Relaxed structures from a DFT study of TiCl4 adsorbed on amorphous HfO2 with 6.7 OH per nm²

They can include metastable forms and reference structures, such as a clean host or a free molecule. Learned potentials proposed many of the starting structures, and made any amorphous part.

A slab (Cl4H14Hf28O63Ti), relaxed in r2SCAN+rVV10 with the first 49 atoms held:
110
Lattice="11.0452 0 0 -0.3012 10.8186 0 0 0 34" pbc="T T F"
H 3.936 6.808 5
O 4.146 7.473 5.655
H 0.503 1.544 6.021
H 2.618 3.776 6.006
O 1.034 0.885 6.479
O 1.971 3.436 6.627
H 6.892 8.544 6.691
O 1.544 9.102 6.869
O 9.528 8.735 7.066
Hf 3.057 7.979 7.209
H 4.377 10.627 7.22
O 2.018 6.307 7.3
O 4.565 9.685 7.311
O 6.901 8.257 7.61
Hf -0.088 9.996 7.559
O 10.165 4.413 7.75
Hf 2.333 1.742 7.914
O 4.261 1.958 7.916
Hf 1.026 4.792 7.981
H 6.879 6.044 7.958
O 9.872 0.572 8.287
O 6.962 5.309 8.578
O 7.571 2.533 8.751
Hf 8.725 8.243 8.782
O 1.72 0.124 8.932
Hf 5.617 9.168 9.042
O 1.548 3.061 9.13
Hf 8.717 4.309 9.109
O 3.958 7.954 9.117
Hf 5.618 2.347 9.356
O 9.403 6.454 9.389
O 10.53 9.066 9.431
O 5.564 0.263 9.567
Hf 8.797 1.012 9.78
O 7.66 9.826 9.836
O 0.983 5.385 9.872
O 5.046 4.194 9.951
O 6.887 7.56 9.973
O 9.74 2.813 10.215
Hf 6.206 5.764 10.69
O 1.466 8.172 10.661
Hf 0.733 10.249 10.7
Hf -0.152 6.857 10.828
Hf 0.517 3.438 10.92
O 7.726 4.499 10.956
O 4.279 2.079 11.061
O 6.846 1.814 11.203
Hf 3.387 7.977 11.179
O 5.192 9.052 11.168
O 9.934 0.161 11.269
O 0.968 1.472 11.339
O 4.177 6.126 11.335
Hf 5.163 0.313 11.644
O 10.286 5.035 11.58
O 2.784 10.163 11.563
Hf 7.393 8.705 11.746
Hf 4.046 4.016 11.799
O 9.411 8.112 11.778
O 2.087 3.875 12.182
O 6.8 6.853 12.439
O 6.683 10.451 12.513
Hf 7.415 3.14 12.623
O 5.769 4.28 12.633
O 0.435 9.905 12.724
O 0.409 6.859 12.89
Hf 10.742 1.053 12.98
O 10.949 3.135 13.205
O 8.823 1.72 13.296
O 3.103 8.106 13.282
O 4.404 0.177 13.527
Hf 10.225 5.137 13.555
Hf 10.141 8.599 13.736
O 8.265 4.702 13.811
Hf 2.232 10.1 13.761
O 7.941 8.746 13.852
O 3.292 5.256 13.989
O 1.54 1.21 14.071
O 6.511 1.85 14.066
Hf 1.831 3.273 14.144
H 4.685 7.833 14.073
Hf 7.892 0.124 14.177
O 3.865 2.87 14.29
Hf 7.404 6.615 14.333
Hf 1.914 6.786 14.363
O 9.611 10.513 14.39
O 9.444 6.817 14.504
O 5.455 7.729 14.682
O 0.769 5.032 14.766
O 1.003 8.603 14.827
Hf 4.908 1.333 15.114
O 6.147 5.223 15.361
H 5.168 7.995 15.583
Hf 4.132 4.644 15.746
O 3.124 10.653 15.692
O 6.548 0.008 15.792
H 6.729 4.577 15.801
O 2.352 3.569 16.218
O 2.912 6.422 16.151
H 6.121 10.072 16.39
H 2.662 10.516 16.524
O 5.069 2.843 16.561
H 1.7 4.089 16.701
Cl 7.718 7.454 16.828
H 3.112 6.943 16.942
H 5.633 2.989 17.334
O 4.665 5.316 17.671
Cl 4.823 8.343 17.68
Cl 7.518 4.442 18.062
Ti 6.012 6.237 18.165
Cl 5.97 6.502 20.343

A slab (Cl4H14Hf28O63Ti), relaxed in r2SCAN+rVV10 with the first 49 atoms held:
110
Lattice="11.0452 0 0 -0.3012 10.8186 0 0 0 34" pbc="T T F"
H 3.936 6.808 5
O 4.146 7.473 5.655
H 0.503 1.544 6.021
H 2.618 3.776 6.006
O 1.034 0.885 6.479
O 1.971 3.436 6.627
H 6.892 8.544 6.691
O 1.544 9.102 6.869
O 9.528 8.735 7.066
Hf 3.057 7.979 7.209
H 4.377 10.627 7.22
O 2.018 6.307 7.3
O 4.565 9.685 7.311
O 6.901 8.257 7.61
Hf -0.088 9.996 7.559
O 10.165 4.413 7.75
Hf 2.333 1.742 7.914
O 4.261 1.958 7.916
Hf 1.026 4.792 7.981
H 6.879 6.044 7.958
O 9.872 0.572 8.287
O 6.962 5.309 8.578
O 7.571 2.533 8.751
Hf 8.725 8.243 8.782
O 1.72 0.124 8.932
Hf 5.617 9.168 9.042
O 1.548 3.061 9.13
Hf 8.717 4.309 9.109
O 3.958 7.954 9.117
Hf 5.618 2.347 9.356
O 9.403 6.454 9.389
O 10.53 9.066 9.431
O 5.564 0.263 9.567
Hf 8.797 1.012 9.78
O 7.66 9.826 9.836
O 0.983 5.385 9.872
O 5.046 4.194 9.951
O 6.887 7.56 9.973
O 9.74 2.813 10.215
Hf 6.206 5.764 10.69
O 1.466 8.172 10.661
Hf 0.733 10.249 10.7
Hf -0.152 6.857 10.828
Hf 0.517 3.438 10.92
O 7.726 4.499 10.956
O 4.279 2.079 11.061
O 6.846 1.814 11.203
Hf 3.387 7.977 11.179
O 5.192 9.052 11.168
O 9.958 0.15 11.237
O 0.978 1.469 11.317
O 4.185 6.112 11.337
O 2.82 10.169 11.545
O 10.289 5.036 11.583
Hf 5.14 0.298 11.659
Hf 7.383 8.717 11.743
Hf 4.017 4.006 11.766
O 9.408 8.091 11.782
O 2.09 3.808 12.161
O 6.76 6.878 12.471
O 6.667 10.443 12.543
Hf 7.446 3.1 12.647
O 5.74 4.198 12.682
O 0.472 9.886 12.704
Hf 10.763 1.06 12.948
O 0.395 6.854 12.89
O 10.942 3.147 13.207
O 8.827 1.705 13.253
O 3.059 8.119 13.254
O 4.375 0.299 13.538
Hf 10.215 5.132 13.563
Hf 10.18 8.583 13.729
Hf 2.248 10.124 13.746
O 8.252 4.714 13.803
O 7.951 8.729 13.837
H 5.778 4.99 13.936
O 3.211 5.169 13.921
O 1.532 1.223 14.044
Hf 7.937 0.114 14.224
Hf 1.837 3.282 14.164
O 6.602 1.786 14.292
Hf 1.92 6.803 14.331
O 9.661 10.494 14.262
O 3.865 2.841 14.413
Hf 7.459 6.717 14.366
O 9.48 6.82 14.611
H 5.341 9.562 14.665
O 0.755 5.039 14.773
O 5.827 5.49 14.833
O 0.992 8.582 14.834
Hf 4.922 1.301 15.285
O 5.835 10.115 15.287
Hf 4.129 4.67 15.678
O 3.035 10.647 15.657
O 2.924 6.39 16.131
O 6.783 7.712 16.092
O 2.327 3.629 16.249
O 5.194 3.075 16.491
H 2.694 10.386 16.517
H 1.659 4.19 16.658
H 3.17 7.086 16.768
Cl 8.213 10.642 16.751
Ti 6.374 9.09 17.063
H 5.459 2.91 17.4
O 5.001 5.494 17.6
H 5.945 5.351 17.735
Cl 5.521 0.587 17.76
H 4.836 6.44 17.823
Cl 4.23 8.419 17.838
Cl 7.314 8.541 19.021

A slab (Cl4H14Hf28O63Ti), relaxed in r2SCAN+rVV10 with the first 49 atoms held:
110
Lattice="11.0452 0 0 -0.3012 10.8186 0 0 0 34" pbc="T T F"
H 3.936 6.808 5
O 4.146 7.473 5.655
H 0.503 1.544 6.021
H 2.618 3.776 6.006
O 1.034 0.885 6.479
O 1.971 3.436 6.627
H 6.892 8.544 6.691
O 1.544 9.102 6.869
O 9.528 8.735 7.066
Hf 3.057 7.979 7.209
H 4.377 10.627 7.22
O 2.018 6.307 7.3
O 4.565 9.685 7.311
O 6.901 8.257 7.61
Hf -0.088 9.996 7.559
O 10.165 4.413 7.75
Hf 2.333 1.742 7.914
O 4.261 1.958 7.916
Hf 1.026 4.792 7.981
H 6.879 6.044 7.958
O 9.872 0.572 8.287
O 6.962 5.309 8.578
O 7.571 2.533 8.751
Hf 8.725 8.243 8.782
O 1.72 0.124 8.932
Hf 5.617 9.168 9.042
O 1.548 3.061 9.13
Hf 8.717 4.309 9.109
O 3.958 7.954 9.117
Hf 5.618 2.347 9.356
O 9.403 6.454 9.389
O 10.53 9.066 9.431
O 5.564 0.263 9.567
Hf 8.797 1.012 9.78
O 7.66 9.826 9.836
O 0.983 5.385 9.872
O 5.046 4.194 9.951
O 6.887 7.56 9.973
O 9.74 2.813 10.215
Hf 6.206 5.764 10.69
O 1.466 8.172 10.661
Hf 0.733 10.249 10.7
Hf -0.152 6.857 10.828
Hf 0.517 3.438 10.92
O 7.726 4.499 10.956
O 4.279 2.079 11.061
O 6.846 1.814 11.203
Hf 3.387 7.977 11.179
O 5.192 9.052 11.168
O 9.959 0.15 11.235
O 0.978 1.469 11.316
O 4.186 6.113 11.336
O 2.821 10.17 11.545
O 10.29 5.037 11.584
Hf 5.139 0.298 11.658
Hf 7.384 8.716 11.743
Hf 4.015 4.006 11.765
O 9.407 8.092 11.786
O 2.088 3.805 12.161
O 6.764 6.876 12.468
O 6.67 10.442 12.543
Hf 7.453 3.1 12.643
O 5.744 4.193 12.674
O 0.474 9.886 12.704
Hf 10.763 1.061 12.946
O 0.397 6.856 12.891
O 10.941 3.148 13.208
O 8.827 1.702 13.252
O 3.062 8.122 13.256
O 4.376 0.301 13.537
Hf 10.219 5.134 13.564
Hf 10.183 8.584 13.732
Hf 2.249 10.129 13.748
O 8.254 4.717 13.797
O 7.944 8.723 13.846
H 5.783 4.981 13.901
O 3.214 5.172 13.907
O 1.531 1.224 14.043
Hf 7.934 0.109 14.227
Hf 1.839 3.281 14.164
O 6.61 1.783 14.303
Hf 1.922 6.807 14.334
O 9.659 10.493 14.256
O 3.863 2.842 14.405
Hf 7.462 6.717 14.363
O 9.482 6.82 14.614
H 5.333 9.557 14.649
O 0.759 5.043 14.772
O 5.829 5.487 14.799
O 0.994 8.585 14.834
Hf 4.923 1.304 15.289
O 5.83 10.1 15.277
Hf 4.137 4.683 15.659
O 3.033 10.664 15.66
O 2.93 6.39 16.134
O 6.725 7.654 16.117
O 2.331 3.649 16.244
O 5.151 3.073 16.484
H 2.725 10.364 16.52
H 1.659 4.219 16.635
H 3.228 7.098 16.742
Cl 8.241 10.533 16.74
H 5.92 6.243 17.041
Ti 6.33 9.088 17.067
H 5.632 3.059 17.315
O 5.265 5.617 17.428
Cl 5.613 0.602 17.733
Cl 4.154 8.501 17.793
H 4.798 6.175 18.069
Cl 7.214 8.538 19.044

A slab (Cl4H14Hf28O63Ti), relaxed in r2SCAN+rVV10 with the first 49 atoms held:
110
Lattice="11.0452 0 0 -0.3012 10.8186 0 0 0 34" pbc="T T F"
H 3.936 6.808 5
O 4.146 7.473 5.655
H 0.503 1.544 6.021
H 2.618 3.776 6.006
O 1.034 0.885 6.479
O 1.971 3.436 6.627
H 6.892 8.544 6.691
O 1.544 9.102 6.869
O 9.528 8.735 7.066
Hf 3.057 7.979 7.209
H 4.377 10.627 7.22
O 2.018 6.307 7.3
O 4.565 9.685 7.311
O 6.901 8.257 7.61
Hf -0.088 9.996 7.559
O 10.165 4.413 7.75
Hf 2.333 1.742 7.914
O 4.261 1.958 7.916
Hf 1.026 4.792 7.981
H 6.879 6.044 7.958
O 9.872 0.572 8.287
O 6.962 5.309 8.578
O 7.571 2.533 8.751
Hf 8.725 8.243 8.782
O 1.72 0.124 8.932
Hf 5.617 9.168 9.042
O 1.548 3.061 9.13
Hf 8.717 4.309 9.109
O 3.958 7.954 9.117
Hf 5.618 2.347 9.356
O 9.403 6.454 9.389
O 10.53 9.066 9.431
O 5.564 0.263 9.567
Hf 8.797 1.012 9.78
O 7.66 9.826 9.836
O 0.983 5.385 9.872
O 5.046 4.194 9.951
O 6.887 7.56 9.973
O 9.74 2.813 10.215
Hf 6.206 5.764 10.69
O 1.466 8.172 10.661
Hf 0.733 10.249 10.7
Hf -0.152 6.857 10.828
Hf 0.517 3.438 10.92
O 7.726 4.499 10.956
O 4.279 2.079 11.061
O 6.846 1.814 11.203
Hf 3.387 7.977 11.179
O 5.192 9.052 11.168
O 9.954 0.171 11.262
O 0.98 1.478 11.335
O 4.178 6.119 11.328
Hf 5.166 0.306 11.644
O 10.291 5.038 11.583
O 2.799 10.182 11.556
Hf 4.017 4.002 11.755
O 9.399 8.116 11.797
Hf 7.38 8.681 11.767
O 2.081 3.873 12.16
O 6.781 6.848 12.49
O 6.692 10.447 12.515
Hf 7.481 3.123 12.602
O 5.772 4.244 12.574
O 0.45 9.915 12.727
O 0.404 6.87 12.893
Hf 10.78 1.064 12.983
O -0.084 3.151 13.21
O 3.031 8.124 13.25
O 8.849 1.724 13.283
O 4.433 0.179 13.537
Hf 10.226 5.153 13.565
O 8.278 4.703 13.782
H 5.778 4.848 13.837
Hf 10.154 8.611 13.751
Hf 2.252 10.103 13.76
O 7.901 8.743 13.901
O 6.518 1.869 14.03
O 3.199 5.226 13.977
O 1.563 1.235 14.063
Hf 7.905 0.143 14.172
Hf 1.842 3.326 14.154
O 3.884 2.898 14.273
Hf 7.438 6.639 14.419
Hf 1.914 6.82 14.362
O 9.612 10.521 14.381
O 9.477 6.845 14.538
O 0.751 5.047 14.801
O 5.856 5.282 14.771
O 0.988 8.629 14.846
Hf 4.913 1.383 15.094
H 5.625 8.438 15.548
Hf 4.17 4.729 15.722
O 3.136 10.706 15.689
O 6.594 0.092 15.809
O 6.131 7.655 15.797
O 2.958 6.472 16.146
O 2.392 3.597 16.227
H 2.684 10.565 16.526
O 5.115 2.927 16.567
H 6.431 10.352 16.595
H 1.718 4.119 16.678
H 3.178 7.054 16.89
Cl 8.026 5.866 16.951
H 5.93 3.06 17.062
O 5.064 5.631 17.455
Ti 6.243 7.282 17.774
Cl 4.357 8.589 18.036
Cl 7.663 9.073 18.026
H 5.137 5.103 18.258
Cl 6.476 6.537 19.877

A slab (Cl4H14Hf28O63Ti), relaxed in r2SCAN+rVV10 with the first 49 atoms held:
110
Lattice="11.0452 0 0 -0.3012 10.8186 0 0 0 34" pbc="T T F"
H 3.936 6.808 5
O 4.146 7.473 5.655
H 0.503 1.544 6.021
H 2.618 3.776 6.006
O 1.034 0.885 6.479
O 1.971 3.436 6.627
H 6.892 8.544 6.691
O 1.544 9.102 6.869
O 9.528 8.735 7.066
Hf 3.057 7.979 7.209
H 4.377 10.627 7.22
O 2.018 6.307 7.3
O 4.565 9.685 7.311
O 6.901 8.257 7.61
Hf -0.088 9.996 7.559
O 10.165 4.413 7.75
Hf 2.333 1.742 7.914
O 4.261 1.958 7.916
Hf 1.026 4.792 7.981
H 6.879 6.044 7.958
O 9.872 0.572 8.287
O 6.962 5.309 8.578
O 7.571 2.533 8.751
Hf 8.725 8.243 8.782
O 1.72 0.124 8.932
Hf 5.617 9.168 9.042
O 1.548 3.061 9.13
Hf 8.717 4.309 9.109
O 3.958 7.954 9.117
Hf 5.618 2.347 9.356
O 9.403 6.454 9.389
O 10.53 9.066 9.431
O 5.564 0.263 9.567
Hf 8.797 1.012 9.78
O 7.66 9.826 9.836
O 0.983 5.385 9.872
O 5.046 4.194 9.951
O 6.887 7.56 9.973
O 9.74 2.813 10.215
Hf 6.206 5.764 10.69
O 1.466 8.172 10.661
Hf 0.733 10.249 10.7
Hf -0.152 6.857 10.828
Hf 0.517 3.438 10.92
O 7.726 4.499 10.956
O 4.279 2.079 11.061
O 6.846 1.814 11.203
Hf 3.387 7.977 11.179
O 5.192 9.052 11.168
O 9.949 0.172 11.266
O 0.976 1.478 11.336
O 4.177 6.117 11.332
Hf 5.171 0.306 11.644
O 10.291 5.038 11.583
O 2.794 10.177 11.55
Hf 4.018 4 11.755
O 9.404 8.112 11.791
Hf 7.384 8.685 11.765
O 2.083 3.872 12.162
O 6.778 6.851 12.492
O 6.691 10.446 12.521
Hf 7.472 3.117 12.612
O 5.765 4.251 12.595
O 0.447 9.914 12.726
O 0.411 6.867 12.891
Hf 10.774 1.064 12.986
O -0.087 3.154 13.217
O 3.031 8.119 13.249
O 8.843 1.72 13.293
O 4.414 0.182 13.525
Hf 10.225 5.152 13.565
Hf 10.151 8.615 13.749
O 8.273 4.703 13.783
Hf 2.247 10.103 13.755
H 5.754 4.879 13.864
O 7.921 8.746 13.879
O 6.511 1.865 14.023
O 3.184 5.21 14.001
O 1.563 1.235 14.064
Hf 7.903 0.13 14.185
Hf 1.834 3.329 14.159
O 3.88 2.905 14.301
Hf 7.447 6.633 14.409
Hf 1.911 6.825 14.361
O 9.617 10.524 14.382
O 9.48 6.845 14.531
O 0.742 5.061 14.809
O 5.828 5.32 14.799
O 0.987 8.624 14.851
Hf 4.915 1.358 15.093
Hf 4.156 4.674 15.732
H 5.395 7.949 15.704
O 3.135 10.677 15.687
O 6.56 0.091 15.791
O 6.303 7.67 15.874
O 3.065 6.53 16.112
O 2.342 3.61 16.238
H 6.165 10.221 16.469
H 2.652 10.581 16.513
O 5.065 2.87 16.556
H 1.661 4.141 16.667
Cl 8.144 5.766 16.941
H 3.165 6.995 16.95
H 5.606 2.988 17.341
Cl 8.462 9.105 17.579
Ti 6.857 7.555 17.822
Cl 5.007 5.498 18.007
Cl 5.023 8.97 18.113
O 7.041 7.11 19.529
H 6.578 6.534 20.144

A slab (H14Hf28O63), relaxed in r2SCAN+rVV10 with the first 49 atoms held:
105
Lattice="11.0452 0 0 -0.3012 10.8186 0 0 0 30" pbc="T T F"
H 3.936 6.808 5
O 4.146 7.473 5.655
H 0.503 1.544 6.021
H 2.618 3.776 6.006
O 1.034 0.885 6.479
O 1.971 3.436 6.627
H 6.892 8.544 6.691
O 1.544 9.102 6.869
O 9.528 8.735 7.066
Hf 3.057 7.979 7.209
H 4.377 10.627 7.22
O 2.018 6.307 7.3
O 4.565 9.685 7.311
O 6.901 8.257 7.61
Hf -0.088 9.996 7.559
O 10.165 4.413 7.75
Hf 2.333 1.742 7.914
O 4.261 1.958 7.916
Hf 1.026 4.792 7.981
H 6.879 6.044 7.958
O 9.872 0.572 8.287
O 6.962 5.309 8.578
O 7.571 2.533 8.751
Hf 8.725 8.243 8.782
O 1.72 0.124 8.932
Hf 5.617 9.168 9.042
O 1.548 3.061 9.13
Hf 8.717 4.309 9.109
O 3.958 7.954 9.117
Hf 5.618 2.347 9.356
O 9.403 6.454 9.389
O 10.53 9.066 9.431
O 5.564 0.263 9.567
Hf 8.797 1.012 9.78
O 7.66 9.826 9.836
O 0.983 5.385 9.872
O 5.046 4.194 9.951
O 6.887 7.56 9.973
O 9.74 2.813 10.215
Hf 6.206 5.764 10.69
O 1.466 8.172 10.661
Hf 0.733 10.249 10.7
Hf -0.152 6.857 10.828
Hf 0.517 3.438 10.92
O 7.726 4.499 10.956
O 4.279 2.079 11.061
O 6.846 1.814 11.203
Hf 3.387 7.977 11.179
O 5.192 9.052 11.168
O 9.937 0.176 11.275
O 0.973 1.488 11.348
O 4.19 6.139 11.361
Hf 5.152 0.312 11.646
O 10.294 5.049 11.622
O 2.776 10.204 11.569
Hf 7.416 8.72 11.72
O 9.412 8.107 11.805
Hf 4.067 3.961 11.861
O 2.077 4.004 12.132
O 6.805 6.874 12.419
O 6.717 10.46 12.474
Hf 7.434 3.174 12.587
O 5.818 4.369 12.646
O 0.425 9.901 12.725
O 0.386 6.873 12.949
Hf 10.769 1.073 12.997
O -0.049 3.17 13.24
O 3.009 8.098 13.23
O 8.849 1.781 13.315
Hf 10.261 5.166 13.612
O 4.205 10.777 13.569
O 3.873 2.733 13.76
O 8.277 4.739 13.821
Hf 10.153 8.606 13.769
Hf 2.224 10.094 13.769
O 7.906 8.741 13.877
O 6.482 1.86 13.955
Hf 7.878 0.185 14.137
O 1.549 1.202 14.054
Hf 1.891 3.341 14.101
O 3.215 5.17 14.159
Hf 7.403 6.642 14.27
H 5.349 8.584 14.342
Hf 1.974 6.809 14.395
O 9.59 10.526 14.383
O 9.41 6.846 14.631
Hf 4.811 1.445 14.941
O 0.788 5.054 14.864
O 0.978 8.63 14.861
O 5.645 7.908 14.971
H 4.79 7.571 15.403
O 6.506 0.077 15.723
O 6.302 5.488 15.652
O 3.077 10.794 15.699
H 6.792 4.661 15.771
O 3.433 7.011 15.93
Hf 4.237 4.769 15.996
O 2.682 3.178 16.051
H 6.004 10.059 16.157
H 2.728 0.164 16.383
O 5.376 2.94 16.372
H 2.248 3.365 16.89
H 3.325 6.982 16.895
H 5.428 2.816 17.324
O 3.771 5.141 17.691
